Relaxed structures from a DFT study of interstitial H near the interface of amorphous ZrO2 on amorphous Al2O3

They can include metastable forms and reference structures, such as a clean host or a free molecule. Learned potentials proposed many of the starting structures, and made any amorphous part.

A periodic cell (Al52HO158Zr40, net moment 1 μB), relaxed in r2SCAN:
251
Lattice="11 0 0 0 11 0 0 0 23.5601" pbc="T T T"
O 0.684 4.537 0.108
Zr 10.998 6.585 0.149
Zr 1.093 9.497 0.339
Zr 4.58 2.252 0.441
O 2.286 0.175 0.511
O 9.569 3.114 0.511
O 3.808 5.374 0.485
O 7 7.217 0.538
Zr 8.087 1.795 0.782
O 9.943 8.258 0.963
Zr 7.954 8.913 0.986
Zr 4.424 10.004 1.039
O 1.387 7.626 1.435
O 4.319 7.735 1.428
O 8.526 10.942 1.395
O 0.807 1.952 1.624
O 7.413 4.944 1.593
O 6.244 9.797 1.745
Zr 5.366 5.75 1.916
O 4.302 1.03 1.991
O 4.965 3.638 2.042
O 10.174 5.826 2.082
Zr 10.973 3.818 2.151
O 0.58 9.95 2.277
O 6.924 1.609 2.559
O 3.168 9.82 2.634
Zr 2.002 0.607 2.742
Zr 10.61 8.129 2.938
O 1.628 4.319 3.008
O 8.476 8.944 3.059
Zr 2.945 7.87 3.23
Zr 8.301 5.345 3.395
O 3.923 6.088 3.374
O 6.644 6.684 3.369
Zr 7.428 10.779 3.4
Zr 5.175 2.329 3.612
O 9.517 3.614 3.619
O 1.191 7.031 3.963
O 3.264 1.587 4.093
O 9.04 0.725 4.231
O 6.954 3.926 4.216
O 9.417 6.975 4.341
O 6.078 9.596 4.442
O 0.952 0.749 4.46
Zr 2.688 4.877 4.584
O 4.42 3.846 4.751
O 10.952 9.025 4.836
Zr 7.474 7.952 4.858
Zr 8.347 2.513 5.057
O 3.437 8.398 5.077
O 6.482 1.475 5.165
Zr 10.392 10.822 5.537
O 1.716 3.35 5.591
O 7.546 5.988 5.702
O 8.512 9.597 5.679
Zr 0.127 7.145 5.809
Zr 2.345 1.389 5.969
Zr 5.855 4.729 6.017
O 1.704 5.839 6.141
Zr 4.788 9.431 6.13
O 4.179 0.404 6.262
O 10.052 1.972 6.32
O 10.221 5.39 6.427
O 4.224 5.913 6.471
O 6.473 8.269 6.61
O 7.744 3.52 6.717
O 1.331 10.83 6.751
O 4.891 3.247 7.233
Zr 0.71 4.111 7.206
O 1.06 8.008 7.409
Zr 5.796 1.381 7.463
Zr 8.464 5.361 7.571
Zr 7.883 9.531 7.633
O 9.963 10.412 7.572
O 7.823 0.775 7.664
Zr 2.929 6.828 7.719
O 1.639 2.348 7.89
O 8.978 7.539 7.872
O 3.745 8.705 7.934
O 5.876 10.297 7.892
O 6.422 5.301 8.017
Zr 9.543 1.601 8.282
O 9.965 3.744 8.422
Zr 0.796 9.821 8.423
O 1.52 5.395 8.555
O 4.058 0.977 8.834
Zr 5.093 4.213 9.072
O 6.24 2.435 9.231
O 0.071 0.715 9.445
O 4.064 6.043 9.445
Zr 4.41 9.996 9.517
O 8.615 5.62 9.618
O 8.497 9.49 9.642
Zr 2.356 1.717 9.724
O 3.18 3.628 9.843
O 2.265 10.38 9.771
Zr 9.473 7.551 9.957
O 0.108 8.741 10.068
O 5.831 8.472 10.188
O 9.077 2.172 10.262
O 2.31 7.384 10.392
Zr 2.067 5.303 10.536
Zr 9.596 4.145 10.576
O 5.976 10.997 10.586
O 0.652 3.667 10.769
Zr 5.756 1.889 11.148
O 5.666 4.03 11.103
O 10.678 6.081 11.112
Zr 4.412 7.274 11.201
Zr 7.277 9.608 11.246
Zr 10.292 0.72 11.39
O 3.84 1.574 11.429
O 3.805 9.248 11.42
O 1.423 1.385 11.623
Zr 1.704 8.989 11.563
O 8.464 7.844 11.652
O 8.377 0.257 12.112
O 8.338 4.335 12.218
O 3.183 5.782 12.248
Al 6.595 4.792 12.331
O 6.204 6.507 12.277
Al 0.871 3.023 12.438
O 10.949 10.12 12.425
Al 2.833 1.183 12.855
O 10.407 2.109 12.884
Al 10.754 6.213 12.896
O 6.561 2.016 12.999
O 0.614 4.674 13.224
Al 7.559 7.324 13.157
O 1.081 7.411 13.163
O 6.943 9.071 13.218
O 2.175 10.475 13.389
O 2.236 2.801 13.574
Al 8.18 1.155 13.674
O 9.091 6.267 13.722
O 4.311 0.602 13.806
Al 2.733 6.553 13.803
O 6.641 4.532 14.093
O 3.582 8.149 14.099
Al 0.356 10.617 14.119
Al 8.43 4.449 14.226
Al 5.653 1.499 14.435
H 0.658 8.348 14.352
Al 3.623 9.999 14.424
O 9.587 0.208 14.616
O 8.631 2.689 14.554
O 4.399 5.808 14.668
Al 1.5 4.058 14.835
O 6.975 0.39 14.855
Al 6.837 9.605 14.895
O 6.769 7.321 14.956
O 0.416 9.054 15.048
O 0.828 1.076 15.126
Al 10.245 2.084 15.14
Al 4.89 7.477 15.186
Al 5.4 4.555 15.34
O 1.952 5.786 15.254
O 10.805 3.828 15.496
O 5.155 9.436 15.479
O 5.228 2.736 15.653
O 8.252 9.169 15.885
O 3.119 10.828 15.947
O 8.41 5.152 16.004
Al 8.19 7.32 16.12
Al 2.182 1.321 16.222
O 2.34 3.161 16.17
O 9.941 7.055 16.429
Al 9.153 10.695 16.402
Al 10.213 5.152 16.639
O 9.784 1.462 16.735
Al 0.051 8.4 16.676
O 4.231 7.292 16.836
Al 2.266 6.227 16.992
O 5.808 4.896 17.084
Al 4.311 10.276 17.2
Al 5.505 2.341 17.431
O 1.605 7.873 17.365
O 0.694 5.485 17.546
O 10.416 9.88 17.47
Al 7.587 4.719 17.565
O 5.359 0.641 17.674
O 7.207 2.894 17.673
O 7.3 7.1 17.668
O 8.011 0.128 17.785
O 2.481 1.527 17.929
Al 8.569 1.815 17.86
Al 2.472 3.364 17.966
Al 5.544 7.568 17.971
O 3.138 5.128 18.093
O 9.524 4.405 18.166
O 5.478 9.28 18.166
O 2.927 10.064 18.388
O 4.361 3.125 18.609
Al 4.84 4.941 18.647
Al 6.743 10.381 18.764
Al 2.073 8.658 18.866
O 1.087 3.525 19.129
Al 0.108 5.046 19.228
Al 10.594 10.427 19.227
O 7.548 5.169 19.316
O 5.21 6.567 19.343
Al 2.618 0.507 19.443
O 9.177 2.125 19.443
Al 7.961 7.034 19.431
O 9.676 6.91 19.635
O 7.594 8.949 19.569
O 0.788 0.621 19.68
O 0.529 8.995 19.666
Al 8.748 3.905 19.848
O 1.058 6.257 20.194
O 2.934 7.967 20.213
O 6.639 0.465 20.267
Al 0.88 2.28 20.365
O 2.644 2.001 20.481
O 5.253 4.432 20.46
O 9.4 10.78 20.482
Al 3.87 3.219 20.602
Al 10.946 7.599 20.568
Al 8.207 1.297 20.718
O 10.203 4.311 20.771
O 3.678 10.665 20.753
Al 2.625 6.334 21.019
O 7.744 3.05 21.061
Al 5.72 6.094 21.115
O 7.198 7.071 21.109
O 2.889 4.554 21.349
Al 7.189 8.811 21.277
Al 5.211 0.323 21.438
Al 3.912 8.928 21.365
O 4.971 2.239 21.611
O 5.602 9.416 21.662
Al 6.289 3.481 21.839
O 4.328 6.967 21.884
O 0.362 2.418 22.079
Al 9.503 10.61 22.233
O 0.074 8.113 22.267
O 8.449 1.006 22.465
O 6.396 5.105 22.528
O 8.329 9.316 22.528
Al 10.297 3.88 22.554
O 1.977 6.419 22.736
O 9.362 5.535 22.948
O 0.023 10.957 23.008
Al 2.454 4.564 23.128
O 3.115 8.91 23.055
O 5.064 0.365 23.223
O 2.706 2.792 23.433
Al 1.218 1.548 23.452
O 6.514 2.724 23.498
Al 7.705 5.701 23.539
Al 3.479 7.102 23.52

A periodic cell (Al52HO158Zr40, charge -1), relaxed in r2SCAN:
251
Lattice="11 0 0 0 11 0 0 0 23.5601" pbc="T T T"
O 0.676 4.526 0.074
Zr 10.982 6.582 0.153
Zr 1.087 9.489 0.3
Zr 4.565 2.236 0.439
O 2.313 0.176 0.467
O 9.556 3.108 0.481
O 3.773 5.386 0.493
O 7.043 7.256 0.505
Zr 8.075 1.797 0.79
O 9.989 8.231 1.006
Zr 8.021 8.907 1.058
Zr 4.424 9.99 1.052
O 1.452 7.623 1.395
O 4.336 7.74 1.424
O 8.534 10.958 1.392
O 0.779 1.915 1.569
O 7.409 4.962 1.569
O 6.25 9.818 1.742
Zr 5.338 5.766 1.935
O 4.314 1.042 1.993
O 4.951 3.651 2.026
O 10.188 5.743 2.046
Zr 10.955 3.768 2.112
O 0.59 10.028 2.175
O 6.936 1.656 2.582
Zr 1.991 0.59 2.706
O 3.187 9.856 2.659
O 1.672 4.214 2.885
Zr 10.883 8.096 2.974
O 8.398 9.006 3.119
Zr 8.34 5.371 3.34
Zr 2.928 7.899 3.277
O 3.937 6.062 3.389
O 6.666 6.689 3.373
Zr 7.377 10.79 3.404
Zr 5.154 2.388 3.616
O 9.509 3.595 3.606
O 1.235 6.752 4.01
O 3.264 1.592 4.089
O 6.957 3.963 4.223
O 9 0.71 4.276
O 9.414 6.972 4.319
O 0.941 0.745 4.449
Zr 2.58 4.921 4.476
O 6.056 9.624 4.489
O 4.38 3.884 4.77
Zr 7.493 7.956 4.85
O 0.074 9.034 4.862
Zr 8.336 2.529 5.041
O 6.448 1.517 5.199
O 3.389 8.401 5.178
Zr 10.397 10.794 5.525
O 1.639 3.361 5.552
Zr 0.134 7.079 5.726
O 8.545 9.564 5.729
O 7.52 6.018 5.775
Zr 2.331 1.43 5.919
Zr 5.831 4.747 6.016
O 1.76 5.795 6.241
Zr 4.772 9.428 6.152
O 4.177 0.413 6.288
O 10.059 1.975 6.329
O 10.206 5.354 6.438
O 4.3 5.974 6.599
O 6.471 8.301 6.633
O 7.738 3.512 6.727
O 1.358 10.868 6.776
O 4.863 3.23 7.236
Zr 0.731 4.129 7.209
Zr 5.79 1.369 7.41
O 1.047 7.997 7.415
Zr 8.452 5.35 7.568
Zr 7.877 9.519 7.643
O 9.989 10.414 7.597
O 7.819 0.761 7.651
Zr 2.903 6.839 7.731
O 1.684 2.39 7.892
O 8.923 7.554 7.941
O 3.714 8.731 8.016
O 5.853 10.309 7.963
O 6.431 5.245 8.081
Zr 9.544 1.591 8.253
O 9.971 3.734 8.446
Zr 0.825 9.796 8.368
O 1.522 5.412 8.637
O 4.019 0.953 8.875
Zr 5.074 4.174 9.052
O 6.204 2.39 9.237
O 0.106 0.76 9.447
O 4.086 6.032 9.485
Zr 4.387 10.007 9.54
O 8.617 5.623 9.633
Zr 2.321 1.718 9.723
O 8.516 9.527 9.674
O 3.15 3.631 9.915
O 2.242 10.349 9.853
Zr 9.468 7.557 9.952
O 0.101 8.772 10.084
O 5.865 8.448 10.2
O 9.064 2.16 10.27
O 2.268 7.371 10.406
Zr 9.591 4.139 10.554
Zr 2.031 5.292 10.582
O 5.912 10.949 10.703
O 0.63 3.654 10.786
Zr 5.721 1.882 11.147
O 5.663 4.026 11.102
O 10.689 6.079 11.109
Zr 4.533 7.21 11.107
Zr 7.325 9.641 11.273
Zr 10.293 0.76 11.368
O 3.812 1.563 11.445
Zr 1.645 8.981 11.521
O 3.754 9.076 11.47
O 1.399 1.395 11.647
O 8.468 7.851 11.661
O 8.38 0.277 12.122
O 8.351 4.325 12.227
O 3.255 5.879 12.243
O 6.234 6.496 12.249
Al 6.613 4.769 12.32
O 10.946 10.128 12.39
Al 0.865 3.023 12.452
Al 2.815 1.181 12.866
O 10.403 2.122 12.919
Al 10.769 6.224 12.886
O 6.542 2.026 12.997
O 1.102 7.434 13.126
O 0.675 4.705 13.198
Al 7.573 7.324 13.162
O 6.957 9.068 13.23
O 2.166 10.462 13.363
O 2.239 2.811 13.578
Al 8.165 1.175 13.674
O 9.114 6.269 13.715
O 4.288 0.607 13.829
Al 2.777 6.555 13.826
O 6.648 4.556 14.085
O 3.558 8.16 14.147
Al 0.346 10.62 14.097
Al 8.437 4.455 14.22
H 0.672 8.36 14.345
Al 5.637 1.51 14.437
Al 3.602 9.995 14.428
O 9.582 0.206 14.603
O 8.612 2.696 14.562
O 4.405 5.833 14.678
O 6.967 0.404 14.849
Al 1.509 4.062 14.835
Al 6.839 9.624 14.897
O 6.775 7.314 14.954
O 0.408 9.059 15.032
O 0.826 1.074 15.11
Al 10.241 2.087 15.11
Al 4.897 7.505 15.208
Al 5.414 4.58 15.336
O 1.956 5.79 15.251
O 10.795 3.845 15.453
O 5.162 9.445 15.477
O 5.218 2.773 15.626
O 8.251 9.177 15.882
O 3.085 10.798 15.948
O 8.406 5.165 15.992
Al 8.186 7.331 16.129
Al 2.171 1.307 16.224
O 2.324 3.154 16.171
O 9.94 7.065 16.418
Al 9.157 10.701 16.395
Al 10.203 5.154 16.625
O 9.773 1.469 16.714
Al 0.052 8.408 16.67
O 4.255 7.322 16.855
Al 2.244 6.223 16.996
O 5.816 4.907 17.08
Al 4.317 10.282 17.195
Al 5.49 2.363 17.403
O 1.606 7.876 17.352
O 0.679 5.484 17.532
O 10.42 9.89 17.46
O 5.321 0.675 17.584
O 7.199 2.889 17.644
Al 7.594 4.703 17.554
O 7.305 7.124 17.676
O 8.011 0.119 17.782
Al 8.559 1.812 17.849
O 2.476 1.519 17.925
Al 2.48 3.357 17.968
Al 5.557 7.593 17.994
O 9.511 4.387 18.135
O 3.138 5.135 18.075
O 5.51 9.311 18.176
O 2.938 10.057 18.386
O 4.355 3.138 18.589
Al 4.84 4.953 18.646
Al 6.81 10.336 18.812
Al 2.077 8.654 18.864
O 1.082 3.528 19.11
Al 0.099 5.054 19.223
Al 10.597 10.427 19.231
O 7.549 5.16 19.296
O 5.215 6.576 19.349
Al 2.628 0.501 19.443
O 9.164 2.126 19.429
Al 7.969 7.011 19.44
O 9.691 6.871 19.603
O 7.633 8.92 19.61
O 0.521 8.983 19.643
O 0.795 0.617 19.671
Al 8.744 3.901 19.839
O 6.643 0.468 20.248
O 1.073 6.261 20.163
O 2.94 7.969 20.207
Al 0.884 2.283 20.349
O 5.252 4.434 20.447
O 2.648 2.007 20.459
O 9.394 10.787 20.47
Al 3.873 3.222 20.608
Al 10.943 7.585 20.556
Al 8.205 1.303 20.719
O 10.201 4.315 20.744
O 3.682 10.663 20.75
Al 2.626 6.339 21.023
O 7.742 3.058 21.055
Al 5.702 6.091 21.133
O 7.206 7.038 21.115
O 2.89 4.556 21.338
Al 7.211 8.774 21.33
Al 5.219 0.313 21.437
Al 3.92 8.918 21.372
O 4.98 2.23 21.587
O 5.615 9.406 21.625
Al 6.289 3.475 21.849
O 4.314 6.966 21.891
O 0.357 2.424 22.047
O 0.034 8.106 22.238
Al 9.498 10.615 22.231
O 8.438 1.006 22.456
Al 10.293 3.886 22.537
O 6.376 5.101 22.532
O 8.349 9.315 22.554
O 1.957 6.419 22.713
O 9.349 5.529 22.915
O 0.04 10.972 22.945
O 3.123 8.908 23.044
Al 2.444 4.562 23.124
O 5.071 0.353 23.216
Al 1.214 1.524 23.413
O 2.705 2.788 23.402
O 6.5 2.715 23.494
Al 7.698 5.719 23.523
Al 3.431 7.113 23.553

A periodic cell (Al52HO158Zr40, charge +1), relaxed in HSE06:
251
Lattice="11 0 0 0 11 0 0 0 23.5601" pbc="T T T"
O 0.696 4.538 0.121
Zr 0.005 6.577 0.159
Zr 1.098 9.499 0.337
Zr 4.592 2.245 0.443
O 2.284 0.174 0.525
O 9.583 3.096 0.514
O 3.842 5.378 0.492
O 7.011 7.216 0.525
Zr 8.09 1.8 0.768
O 9.922 8.227 0.972
Zr 7.957 8.895 0.965
Zr 4.418 10.014 1.044
O 1.354 7.645 1.448
O 4.312 7.731 1.448
O 8.494 10.943 1.384
O 0.825 1.952 1.639
O 7.407 4.953 1.587
O 6.239 9.777 1.724
Zr 5.367 5.74 1.935
O 4.32 1.028 1.995
O 4.969 3.634 2.054
O 10.174 5.792 2.078
Zr 10.972 3.814 2.151
O 0.568 9.963 2.26
O 6.942 1.626 2.581
O 3.157 9.816 2.629
Zr 1.995 0.597 2.744
Zr 10.621 8.152 2.928
O 1.61 4.311 3.036
O 8.479 8.95 3.048
Zr 2.963 7.87 3.228
Zr 7.429 10.77 3.327
Zr 8.316 5.349 3.365
O 3.92 6.081 3.381
O 6.672 6.678 3.373
Zr 5.172 2.338 3.618
O 9.505 3.603 3.603
O 1.209 7.053 3.956
O 3.26 1.587 4.094
O 6.973 3.955 4.222
O 8.986 0.687 4.271
O 9.435 6.974 4.329
O 0.956 0.731 4.467
O 6.13 9.636 4.46
Zr 2.696 4.857 4.573
O 4.434 3.857 4.761
O 10.974 9.034 4.821
Zr 7.501 7.961 4.854
Zr 8.331 2.512 5.04
O 3.495 8.398 5.062
O 6.439 1.561 5.222
Zr 10.38 10.816 5.539
O 1.721 3.355 5.612
O 7.541 6.022 5.741
O 8.578 9.52 5.727
Zr 0.168 7.161 5.778
Zr 2.338 1.39 5.952
Zr 5.887 4.714 6.027
O 1.743 5.85 6.133
Zr 4.813 9.433 6.127
O 4.176 0.393 6.278
O 10.036 1.932 6.304
O 10.271 5.446 6.478
O 4.262 5.899 6.53
O 6.485 8.301 6.6
O 7.803 3.559 6.689
O 1.331 10.846 6.767
O 4.923 3.229 7.239
Zr 0.75 4.133 7.225
Zr 5.789 1.352 7.446
O 1.079 8.021 7.392
Zr 8.485 5.377 7.552
Zr 7.893 9.523 7.64
O 9.972 10.423 7.584
O 7.82 0.77 7.659
Zr 2.949 6.829 7.701
O 1.673 2.364 7.894
O 8.941 7.556 7.921
O 5.869 10.29 7.931
O 6.451 5.248 8.041
O 3.772 8.692 7.951
Zr 9.555 1.591 8.255
O 10.013 3.729 8.404
Zr 0.8 9.829 8.406
O 1.601 5.397 8.566
O 4.039 0.926 8.861
Zr 5.119 4.17 9.059
O 6.207 2.376 9.242
O 0.098 0.723 9.433
O 4.12 6.03 9.46
Zr 4.402 9.977 9.524
O 8.654 5.612 9.595
O 8.496 9.493 9.648
Zr 2.366 1.722 9.723
O 2.258 10.331 9.81
O 3.191 3.63 9.866
Zr 9.464 7.548 9.95
O 0.105 8.753 10.067
O 9.116 2.176 10.237
O 5.857 8.452 10.189
O 2.274 7.349 10.356
Zr 2.08 5.297 10.548
Zr 9.621 4.149 10.55
O 5.909 10.936 10.685
O 0.672 3.694 10.768
O 5.695 4.009 11.088
O 10.682 6.084 11.092
Zr 4.555 7.202 11.098
Zr 5.731 1.867 11.154
Zr 7.33 9.641 11.267
Zr 10.315 0.767 11.368
O 3.826 1.575 11.428
O 3.741 9.047 11.426
Zr 1.648 8.944 11.518
O 1.424 1.407 11.608
O 8.465 7.85 11.637
O 8.4 0.272 12.091
O 8.378 4.328 12.188
O 3.264 5.876 12.208
O 6.245 6.485 12.223
Al 6.643 4.759 12.309
Al 0.888 3.037 12.435
O 10.984 10.139 12.368
Al 2.828 1.184 12.857
O 10.421 2.133 12.86
Al 10.784 6.219 12.871
O 6.562 2.017 12.98
Al 7.583 7.315 13.149
O 1.118 7.437 13.081
O 0.684 4.706 13.195
O 6.973 9.063 13.204
O 2.188 10.465 13.353
O 2.247 2.809 13.565
Al 8.191 1.165 13.661
O 9.126 6.261 13.697
O 4.308 0.611 13.806
Al 2.809 6.539 13.814
O 6.678 4.551 14.071
O 3.577 8.153 14.121
Al 0.37 10.627 14.088
Al 8.466 4.459 14.224
Al 5.66 1.502 14.426
H 0.683 8.374 14.354
Al 3.626 9.999 14.422
O 8.647 2.694 14.529
O 9.606 0.214 14.587
O 4.435 5.824 14.649
O 6.988 0.392 14.824
Al 1.514 4.062 14.833
O 6.798 7.325 14.937
Al 6.855 9.61 14.879
O 0.426 9.066 15.031
O 0.841 1.081 15.101
Al 10.256 2.088 15.122
O 1.979 5.79 15.24
Al 4.91 7.502 15.19
Al 5.441 4.572 15.326
O 10.804 3.849 15.456
O 5.174 9.44 15.451
O 5.252 2.756 15.628
O 8.267 9.18 15.87
O 3.123 10.824 15.941
O 8.428 5.161 15.997
Al 8.204 7.337 16.122
Al 2.185 1.32 16.217
O 2.334 3.157 16.166
O 9.955 7.07 16.415
Al 9.167 10.703 16.391
Al 10.219 5.16 16.634
O 9.781 1.466 16.71
Al 0.064 8.413 16.673
O 4.266 7.298 16.831
Al 2.264 6.228 16.988
O 5.827 4.901 17.071
Al 4.316 10.296 17.204
Al 5.516 2.36 17.411
O 1.616 7.879 17.362
O 0.697 5.49 17.538
O 10.431 9.893 17.463
O 5.364 0.662 17.645
Al 7.603 4.724 17.562
O 7.219 2.903 17.654
O 7.318 7.107 17.665
O 8.021 0.132 17.773
Al 8.573 1.818 17.846
O 2.485 1.525 17.921
Al 2.488 3.362 17.963
Al 5.566 7.582 17.972
O 3.145 5.132 18.071
O 5.493 9.298 18.149
O 9.535 4.409 18.159
O 2.936 10.067 18.392
O 4.369 3.138 18.586
Al 4.845 4.949 18.628
Al 6.763 10.383 18.76
Al 2.079 8.662 18.872
O 1.104 3.534 19.126
Al 0.117 5.05 19.228
Al 10.605 10.436 19.229
O 7.563 5.169 19.311
O 5.221 6.57 19.333
Al 2.623 0.514 19.44
O 9.173 2.124 19.429
Al 7.976 7.03 19.432
O 9.69 6.901 19.648
O 7.602 8.95 19.562
O 0.797 0.631 19.685
O 0.528 8.995 19.663
Al 8.758 3.901 19.842
O 1.069 6.255 20.203
O 2.93 7.975 20.229
O 6.643 0.464 20.263
Al 0.897 2.294 20.367
O 5.256 4.435 20.446
O 2.66 2.014 20.465
O 9.407 10.786 20.48
Al 3.879 3.233 20.607
Al 10.959 7.597 20.576
Al 8.211 1.298 20.71
O 10.218 4.289 20.769
O 3.678 10.672 20.755
Al 2.632 6.34 21.037
O 7.75 3.046 21.053
Al 5.729 6.094 21.101
O 7.201 7.079 21.1
Al 7.191 8.818 21.266
Al 5.212 0.324 21.435
O 2.901 4.562 21.366
Al 3.915 8.939 21.368
O 4.975 2.248 21.619
O 5.605 9.424 21.652
Al 6.299 3.48 21.832
O 4.337 6.969 21.879
O 0.39 2.417 22.088
Al 9.505 10.617 22.23
O 0.088 8.095 22.282
O 8.457 1.014 22.462
O 6.416 5.102 22.507
O 8.328 9.324 22.524
Al 10.313 3.874 22.559
O 1.995 6.419 22.764
O 9.378 5.524 22.956
O 0.025 10.939 23.012
Al 2.474 4.569 23.141
O 3.134 8.915 23.07
O 5.044 0.365 23.222
Al 1.235 1.559 23.466
O 6.518 2.719 23.501
O 2.729 2.798 23.453
Al 7.713 5.698 23.529
Al 3.512 7.102 23.518
